Relaxed structures from a DFT study of the etch step *HfF5 + *O + HF(g) + H2O(g) → *HfF5-F + *O-H + H2O(g) (HF splitting its H-F bond over HfF5 and O, with H2O as the proton's relay) on amorphous HfO2 with 6.7 F per nm²

They can include metastable forms and reference structures, such as a clean host or a free molecule. Learned potentials proposed many of the starting structures, and made any amorphous part.

A slab (F9H9Hf28O56), relaxed in r2SCAN+rVV10 with the first 49 atoms held:
102
Lattice="11.0452 0 0 -0.3012 10.8186 0 0 0 27.5" pbc="T T F"
H 3.936 6.808 6
O 4.147 7.473 6.655
H 0.503 1.544 7.021
H 2.618 3.776 7.005
O 1.034 0.885 7.479
O 1.971 3.436 7.627
H 6.892 8.544 7.691
O 1.544 9.102 7.869
O 9.528 8.735 8.066
Hf 3.057 7.979 8.209
H 4.377 10.627 8.22
O 2.018 6.307 8.3
O 4.565 9.685 8.312
O 6.901 8.257 8.61
Hf -0.088 9.996 8.559
O 10.165 4.413 8.75
Hf 2.333 1.742 8.914
O 4.261 1.958 8.916
Hf 1.026 4.792 8.981
H 6.879 6.044 8.958
O 9.872 0.572 9.287
O 6.962 5.309 9.578
O 7.571 2.533 9.751
Hf 8.725 8.243 9.782
O 1.72 0.124 9.932
Hf 5.617 9.168 10.042
O 1.548 3.061 10.13
Hf 8.717 4.309 10.109
O 3.958 7.954 10.117
Hf 5.618 2.347 10.356
O 9.403 6.454 10.389
O 10.53 9.066 10.431
O 5.564 0.263 10.567
Hf 8.797 1.012 10.78
O 7.66 9.826 10.836
O 0.983 5.385 10.872
O 5.046 4.194 10.951
O 6.887 7.56 10.973
O 9.74 2.813 11.215
Hf 6.206 5.764 11.69
O 1.466 8.172 11.661
Hf 0.733 10.249 11.7
Hf -0.152 6.857 11.828
Hf 0.517 3.438 11.92
O 7.726 4.499 11.956
O 4.279 2.079 12.061
O 6.846 1.814 12.203
Hf 3.387 7.977 12.179
O 5.192 9.052 12.168
O 9.959 0.183 12.256
O 0.99 1.501 12.339
O 4.188 6.143 12.362
O 10.293 5.048 12.602
O 2.793 10.201 12.578
Hf 5.133 0.3 12.656
Hf 7.387 8.711 12.742
Hf 4.033 3.969 12.807
O 9.41 8.118 12.808
O 2.047 4.13 13.177
O 6.846 6.839 13.389
O 6.681 10.451 13.52
Hf 7.382 3.166 13.617
O 5.776 4.353 13.658
O 0.43 9.903 13.716
O 0.399 6.859 13.936
Hf 10.754 1.071 13.977
O -0.052 3.157 14.215
O 2.983 8.115 14.233
O 8.807 1.77 14.311
O 4.448 0.151 14.591
O 3.779 2.808 14.576
Hf 10.288 5.146 14.586
O 8.312 4.733 14.714
Hf 10.15 8.599 14.763
Hf 2.218 10.106 14.768
O 7.883 8.684 14.9
O 1.538 1.215 15.001
Hf 1.883 3.335 15.095
Hf 7.883 0.184 15.172
O 6.444 1.802 15.212
Hf 7.47 6.594 15.24
O 9.582 10.516 15.328
O 3.335 5.295 15.405
Hf 1.941 6.841 15.396
O 9.467 6.817 15.617
O 0.832 5.015 15.849
F 5.491 7.152 15.8
O 0.957 8.636 15.846
Hf 4.568 1.657 15.954
F 3.258 0.043 16.631
F 6.76 5.414 16.774
F 2.689 2.661 16.919
F 5.051 3.588 16.902
Hf 4.633 5.601 16.947
F 3.007 7.076 17.148
F 7.021 10.682 17.106
H 6.339 0.494 17.631
F 5.49 1.042 17.841
H 2.81 3.85 18.072
O 3.239 4.665 18.403
F 5.099 6.512 18.577
H 2.607 5.232 18.854

A slab (F9H7Hf28O55), relaxed in r2SCAN+rVV10 with the first 49 atoms held:
99
Lattice="11.0452 0 0 -0.3012 10.8186 0 0 0 27.5" pbc="T T F"
H 3.936 6.808 6
O 4.147 7.473 6.655
H 0.503 1.544 7.021
H 2.618 3.776 7.005
O 1.034 0.885 7.479
O 1.971 3.436 7.627
H 6.892 8.544 7.691
O 1.544 9.102 7.869
O 9.528 8.735 8.066
Hf 3.057 7.979 8.209
H 4.377 10.627 8.22
O 2.018 6.307 8.3
O 4.565 9.685 8.312
O 6.901 8.257 8.61
Hf -0.088 9.996 8.559
O 10.165 4.413 8.75
Hf 2.333 1.742 8.914
O 4.261 1.958 8.916
Hf 1.026 4.792 8.981
H 6.879 6.044 8.958
O 9.872 0.572 9.287
O 6.962 5.309 9.578
O 7.571 2.533 9.751
Hf 8.725 8.243 9.782
O 1.72 0.124 9.932
Hf 5.617 9.168 10.042
O 1.548 3.061 10.13
Hf 8.717 4.309 10.109
O 3.958 7.954 10.117
Hf 5.618 2.347 10.356
O 9.403 6.454 10.389
O 10.53 9.066 10.431
O 5.564 0.263 10.567
Hf 8.797 1.012 10.78
O 7.66 9.826 10.836
O 0.983 5.385 10.872
O 5.046 4.194 10.951
O 6.887 7.56 10.973
O 9.74 2.813 11.215
Hf 6.206 5.764 11.69
O 1.466 8.172 11.661
Hf 0.733 10.249 11.7
Hf -0.152 6.857 11.828
Hf 0.517 3.438 11.92
O 7.726 4.499 11.956
O 4.279 2.079 12.061
O 6.846 1.814 12.203
Hf 3.387 7.977 12.179
O 5.192 9.052 12.168
O 9.957 0.176 12.254
O 0.978 1.504 12.36
O 4.15 6.149 12.389
Hf 5.175 0.317 12.648
O 10.327 5.058 12.629
O 2.777 10.204 12.584
Hf 3.995 3.93 12.741
O 9.406 8.107 12.829
Hf 7.374 8.673 12.786
O 2.024 4.094 13.204
O 5.754 4.355 13.448
O 6.821 6.836 13.448
Hf 7.392 3.224 13.623
O 6.672 10.444 13.569
O 0.414 9.899 13.733
Hf 10.696 1.047 13.983
O 0.444 6.893 13.957
O 8.77 1.751 14.299
O -0.078 3.131 14.271
O 3.004 8.153 14.254
O 4.42 0.28 14.539
H 4.232 5.842 14.527
O 3.808 2.871 14.609
Hf 10.377 5.158 14.608
O 8.417 4.75 14.713
Hf 2.249 10.154 14.745
Hf 10.121 8.617 14.779
O 7.903 8.67 14.929
O 1.504 1.166 15.019
O 6.427 2.021 15.087
Hf 1.87 3.206 15.108
Hf 7.78 0.246 15.216
O 3.635 5.562 15.243
Hf 7.514 6.597 15.359
O 9.509 10.531 15.37
Hf 1.938 6.944 15.454
F 6.223 4.974 15.694
O 9.545 6.822 15.655
O 1.039 5.026 15.794
F 5.496 7.362 15.879
O 0.998 8.675 15.888
Hf 4.651 1.715 15.974
F 3.39 0.08 16.638
F 6.402 0.191 16.729
F 2.738 2.634 16.865
Hf 4.906 5.716 17.036
F 4.947 3.605 17.155
F 3.087 6.854 17.231
F 6.978 6.366 17.412
F 4.78 5.693 18.924

A slab (F9H9Hf28O56), relaxed in r2SCAN+rVV10 with the first 49 atoms held:
102
Lattice="11.0452 0 0 -0.3012 10.8186 0 0 0 27.5" pbc="T T F"
H 3.936 6.808 6
O 4.147 7.473 6.655
H 0.503 1.544 7.021
H 2.618 3.776 7.005
O 1.034 0.885 7.479
O 1.971 3.436 7.627
H 6.892 8.544 7.691
O 1.544 9.102 7.869
O 9.528 8.735 8.066
Hf 3.057 7.979 8.209
H 4.377 10.627 8.22
O 2.018 6.307 8.3
O 4.565 9.685 8.312
O 6.901 8.257 8.61
Hf -0.088 9.996 8.559
O 10.165 4.413 8.75
Hf 2.333 1.742 8.914
O 4.261 1.958 8.916
Hf 1.026 4.792 8.981
H 6.879 6.044 8.958
O 9.872 0.572 9.287
O 6.962 5.309 9.578
O 7.571 2.533 9.751
Hf 8.725 8.243 9.782
O 1.72 0.124 9.932
Hf 5.617 9.168 10.042
O 1.548 3.061 10.13
Hf 8.717 4.309 10.109
O 3.958 7.954 10.117
Hf 5.618 2.347 10.356
O 9.403 6.454 10.389
O 10.53 9.066 10.431
O 5.564 0.263 10.567
Hf 8.797 1.012 10.78
O 7.66 9.826 10.836
O 0.983 5.385 10.872
O 5.046 4.194 10.951
O 6.887 7.56 10.973
O 9.74 2.813 11.215
Hf 6.206 5.764 11.69
O 1.466 8.172 11.661
Hf 0.733 10.249 11.7
Hf -0.152 6.857 11.828
Hf 0.517 3.438 11.92
O 7.726 4.499 11.956
O 4.279 2.079 12.061
O 6.846 1.814 12.203
Hf 3.387 7.977 12.179
O 5.192 9.052 12.168
O 9.961 0.185 12.258
O 0.99 1.502 12.348
O 4.185 6.149 12.364
O 10.291 5.046 12.607
O 2.796 10.207 12.583
Hf 5.132 0.307 12.662
Hf 7.387 8.708 12.733
Hf 4.023 3.966 12.799
O 9.411 8.117 12.793
O 2.039 4.137 13.18
O 6.85 6.841 13.391
O 6.681 10.446 13.52
Hf 7.38 3.166 13.623
O 5.77 4.374 13.653
O 0.426 9.902 13.717
O 0.4 6.864 13.926
Hf 10.752 1.078 13.987
O -0.039 3.157 14.241
O 2.962 8.11 14.229
O 8.816 1.789 14.302
O 3.776 2.815 14.539
O 4.44 0.182 14.606
Hf 10.291 5.133 14.589
Hf 10.138 8.614 14.747
Hf 2.223 10.123 14.749
O 8.301 4.742 14.751
O 7.911 8.675 14.874
O 1.55 1.202 15.023
Hf 1.906 3.338 15.124
Hf 7.86 0.184 15.171
O 6.465 1.836 15.179
Hf 7.512 6.62 15.24
O 9.568 10.524 15.334
O 3.294 5.269 15.412
Hf 1.888 6.88 15.403
O 9.494 6.825 15.615
O 0.833 5.045 15.843
F 5.515 7.243 15.773
O 0.931 8.627 15.863
Hf 4.607 1.706 15.964
F 2.952 10.666 16.649
F 5.204 3.699 16.656
Hf 4.641 5.627 16.777
F 2.827 2.698 16.867
F 6.793 5.671 16.941
F 6.74 10.41 16.887
F 3.202 7.239 17.022
H 3.996 9.541 17.845
H 5.577 9.707 17.787
F 5.072 1.329 17.936
H 5.017 0.103 18.302
O 4.776 9.828 18.363
F 4.215 5.435 18.61

A slab (F9H9Hf28O56), relaxed in r2SCAN+rVV10 with the first 49 atoms held:
102
Lattice="11.0452 0 0 -0.3012 10.8186 0 0 0 27.5" pbc="T T F"
H 3.936 6.808 6
O 4.147 7.473 6.655
H 0.503 1.544 7.021
H 2.618 3.776 7.005
O 1.034 0.885 7.479
O 1.971 3.436 7.627
H 6.892 8.544 7.691
O 1.544 9.102 7.869
O 9.528 8.735 8.066
Hf 3.057 7.979 8.209
H 4.377 10.627 8.22
O 2.018 6.307 8.3
O 4.565 9.685 8.312
O 6.901 8.257 8.61
Hf -0.088 9.996 8.559
O 10.165 4.413 8.75
Hf 2.333 1.742 8.914
O 4.261 1.958 8.916
Hf 1.026 4.792 8.981
H 6.879 6.044 8.958
O 9.872 0.572 9.287
O 6.962 5.309 9.578
O 7.571 2.533 9.751
Hf 8.725 8.243 9.782
O 1.72 0.124 9.932
Hf 5.617 9.168 10.042
O 1.548 3.061 10.13
Hf 8.717 4.309 10.109
O 3.958 7.954 10.117
Hf 5.618 2.347 10.356
O 9.403 6.454 10.389
O 10.53 9.066 10.431
O 5.564 0.263 10.567
Hf 8.797 1.012 10.78
O 7.66 9.826 10.836
O 0.983 5.385 10.872
O 5.046 4.194 10.951
O 6.887 7.56 10.973
O 9.74 2.813 11.215
Hf 6.206 5.764 11.69
O 1.466 8.172 11.661
Hf 0.733 10.249 11.7
Hf -0.152 6.857 11.828
Hf 0.517 3.438 11.92
O 7.726 4.499 11.956
O 4.279 2.079 12.061
O 6.846 1.814 12.203
Hf 3.387 7.977 12.179
O 5.192 9.052 12.168
O 9.949 0.181 12.265
O 0.98 1.499 12.346
O 4.186 6.15 12.364
O 10.293 5.048 12.612
O 2.787 10.205 12.583
Hf 5.148 0.309 12.659
Hf 7.391 8.712 12.73
Hf 4.034 3.96 12.814
O 9.417 8.122 12.804
O 2.047 4.106 13.176
O 6.876 6.838 13.383
O 6.689 10.445 13.511
Hf 7.379 3.16 13.628
O 5.775 4.385 13.666
O 0.428 9.904 13.725
O 0.404 6.859 13.925
Hf 10.739 1.075 13.988
O -0.045 3.157 14.236
O 2.966 8.111 14.237
O 8.815 1.796 14.323
O 4.459 0.138 14.585
O 3.783 2.768 14.557
Hf 10.295 5.126 14.592
O 8.305 4.742 14.767
Hf 10.136 8.623 14.752
Hf 2.236 10.128 14.758
O 7.904 8.675 14.891
O 1.53 1.21 15.024
O 6.438 1.859 15.107
Hf 1.907 3.306 15.113
Hf 7.847 0.184 15.182
Hf 7.518 6.623 15.235
O 3.322 5.262 15.309
O 9.565 10.521 15.347
Hf 1.875 6.882 15.386
O 9.503 6.826 15.617
F 5.466 7.182 15.665
O 0.854 5.034 15.839
O 0.944 8.623 15.869
Hf 4.624 1.641 15.959
F 3.261 0.008 16.614
F 5.216 3.7 16.653
Hf 4.617 5.615 16.685
F 6.598 10.656 16.844
F 2.838 2.76 16.891
F 6.766 5.719 16.957
F 3.15 7.075 17.08
F 5.042 1.475 18.012
F 4.222 5.255 18.591
H 4.651 2.21 18.81
H 4.21 3.88 19.233
O 4.286 2.966 19.638
H 4.948 3.021 20.335

A slab (F9H9Hf28O56), relaxed in r2SCAN+rVV10 with the first 49 atoms held:
102
Lattice="11.0452 0 0 -0.3012 10.8186 0 0 0 27.5" pbc="T T F"
H 3.936 6.808 6
O 4.147 7.473 6.655
H 0.503 1.544 7.021
H 2.618 3.776 7.005
O 1.034 0.885 7.479
O 1.971 3.436 7.627
H 6.892 8.544 7.691
O 1.544 9.102 7.869
O 9.528 8.735 8.066
Hf 3.057 7.979 8.209
H 4.377 10.627 8.22
O 2.018 6.307 8.3
O 4.565 9.685 8.312
O 6.901 8.257 8.61
Hf -0.088 9.996 8.559
O 10.165 4.413 8.75
Hf 2.333 1.742 8.914
O 4.261 1.958 8.916
Hf 1.026 4.792 8.981
H 6.879 6.044 8.958
O 9.872 0.572 9.287
O 6.962 5.309 9.578
O 7.571 2.533 9.751
Hf 8.725 8.243 9.782
O 1.72 0.124 9.932
Hf 5.617 9.168 10.042
O 1.548 3.061 10.13
Hf 8.717 4.309 10.109
O 3.958 7.954 10.117
Hf 5.618 2.347 10.356
O 9.403 6.454 10.389
O 10.53 9.066 10.431
O 5.564 0.263 10.567
Hf 8.797 1.012 10.78
O 7.66 9.826 10.836
O 0.983 5.385 10.872
O 5.046 4.194 10.951
O 6.887 7.56 10.973
O 9.74 2.813 11.215
Hf 6.206 5.764 11.69
O 1.466 8.172 11.661
Hf 0.733 10.249 11.7
Hf -0.152 6.857 11.828
Hf 0.517 3.438 11.92
O 7.726 4.499 11.956
O 4.279 2.079 12.061
O 6.846 1.814 12.203
Hf 3.387 7.977 12.179
O 5.192 9.052 12.168
O 9.963 0.181 12.253
O 0.987 1.5 12.353
O 4.186 6.147 12.363
O 10.295 5.045 12.613
O 2.778 10.192 12.575
Hf 5.155 0.314 12.651
Hf 7.385 8.714 12.745
Hf 4.035 3.958 12.817
O 9.405 8.121 12.817
O 2.048 4.104 13.18
O 6.866 6.841 13.389
O 6.698 10.459 13.532
Hf 7.39 3.176 13.612
O 5.779 4.389 13.657
O 0.424 9.894 13.726
O 0.402 6.857 13.931
Hf 10.742 1.064 13.987
O -0.048 3.146 14.244
O 2.969 8.1 14.236
O 8.805 1.768 14.299
O 4.423 0.151 14.55
O 3.79 2.752 14.555
Hf 10.297 5.126 14.596
O 8.308 4.736 14.762
Hf 10.131 8.611 14.763
Hf 2.227 10.115 14.75
O 7.876 8.669 14.928
O 1.533 1.187 15.035
O 6.451 1.902 15.07
Hf 1.912 3.303 15.118
Hf 7.83 0.225 15.204
Hf 7.499 6.611 15.245
O 3.315 5.221 15.344
O 9.543 10.51 15.329
Hf 1.895 6.864 15.396
O 9.491 6.819 15.622
F 5.473 7.16 15.729
O 0.85 5.028 15.841
Hf 4.654 1.616 15.932
O 0.948 8.615 15.869
F 6.004 10.732 16.626
F 3.014 10.806 16.647
F 5.234 3.621 16.67
Hf 4.622 5.554 16.743
F 2.828 2.72 16.885
F 6.774 5.649 16.95
F 3.161 7.072 17.073
F 8.274 1.021 17.422
H 7.395 0.739 17.646
O 4.851 1.555 18.223
H 4.236 0.865 18.509
H 4.505 2.394 18.562
F 4.203 5.181 18.574

A slab (F9H9Hf28O56), relaxed in r2SCAN+rVV10 with the first 49 atoms held:
102
Lattice="11.0452 0 0 -0.3012 10.8186 0 0 0 27.5" pbc="T T F"
H 3.936 6.808 6
O 4.147 7.473 6.655
H 0.503 1.544 7.021
H 2.618 3.776 7.005
O 1.034 0.885 7.479
O 1.971 3.436 7.627
H 6.892 8.544 7.691
O 1.544 9.102 7.869
O 9.528 8.735 8.066
Hf 3.057 7.979 8.209
H 4.377 10.627 8.22
O 2.018 6.307 8.3
O 4.565 9.685 8.312
O 6.901 8.257 8.61
Hf -0.088 9.996 8.559
O 10.165 4.413 8.75
Hf 2.333 1.742 8.914
O 4.261 1.958 8.916
Hf 1.026 4.792 8.981
H 6.879 6.044 8.958
O 9.872 0.572 9.287
O 6.962 5.309 9.578
O 7.571 2.533 9.751
Hf 8.725 8.243 9.782
O 1.72 0.124 9.932
Hf 5.617 9.168 10.042
O 1.548 3.061 10.13
Hf 8.717 4.309 10.109
O 3.958 7.954 10.117
Hf 5.618 2.347 10.356
O 9.403 6.454 10.389
O 10.53 9.066 10.431
O 5.564 0.263 10.567
Hf 8.797 1.012 10.78
O 7.66 9.826 10.836
O 0.983 5.385 10.872
O 5.046 4.194 10.951
O 6.887 7.56 10.973
O 9.74 2.813 11.215
Hf 6.206 5.764 11.69
O 1.466 8.172 11.661
Hf 0.733 10.249 11.7
Hf -0.152 6.857 11.828
Hf 0.517 3.438 11.92
O 7.726 4.499 11.956
O 4.279 2.079 12.061
O 6.846 1.814 12.203
Hf 3.387 7.977 12.179
O 5.192 9.052 12.168
O 9.936 0.183 12.27
O 0.976 1.49 12.344
O 4.185 6.149 12.355
Hf 5.158 0.32 12.647
O 10.306 5.052 12.632
O 2.778 10.194 12.577
Hf 7.397 8.711 12.739
Hf 4.042 3.965 12.8
O 9.423 8.12 12.818
O 2.064 4.081 13.177
O 6.889 6.845 13.365
O 6.699 10.46 13.523
Hf 7.386 3.186 13.6
O 5.773 4.408 13.654
O 0.412 9.903 13.721
Hf 10.731 1.062 13.991
O 0.421 6.836 13.993
O -0.031 3.136 14.212
O 2.925 8.096 14.246
O 8.801 1.789 14.324
O 3.826 2.745 14.54
O 4.451 0.136 14.552
Hf 10.286 5.1 14.626
O 8.291 4.769 14.688
Hf 2.235 10.096 14.743
Hf 10.128 8.624 14.766
O 7.883 8.675 14.909
O 1.537 1.18 15.024
O 6.421 1.925 14.996
Hf 1.935 3.253 15.092
Hf 7.792 0.248 15.183
Hf 7.521 6.605 15.225
O 3.304 5.216 15.381
O 9.515 10.529 15.36
Hf 1.878 6.874 15.509
O 9.509 6.829 15.63
F 5.522 7.096 15.628
Hf 4.649 1.613 15.92
O 0.898 4.948 15.868
O 0.949 8.709 15.876
F 3.369 0.024 16.647
F 6.44 0.175 16.73
Hf 4.659 5.529 16.716
F 5.232 3.545 16.796
F 2.887 2.635 16.856
F 9.94 4.175 16.881
H 10.87 4.498 16.851
F 6.795 5.622 16.932
F 3.446 7.266 16.91
O 1.053 6.85 17.724
H 1.002 7.805 17.875
H 1.727 6.511 18.332
F 3.94 5.329 18.48
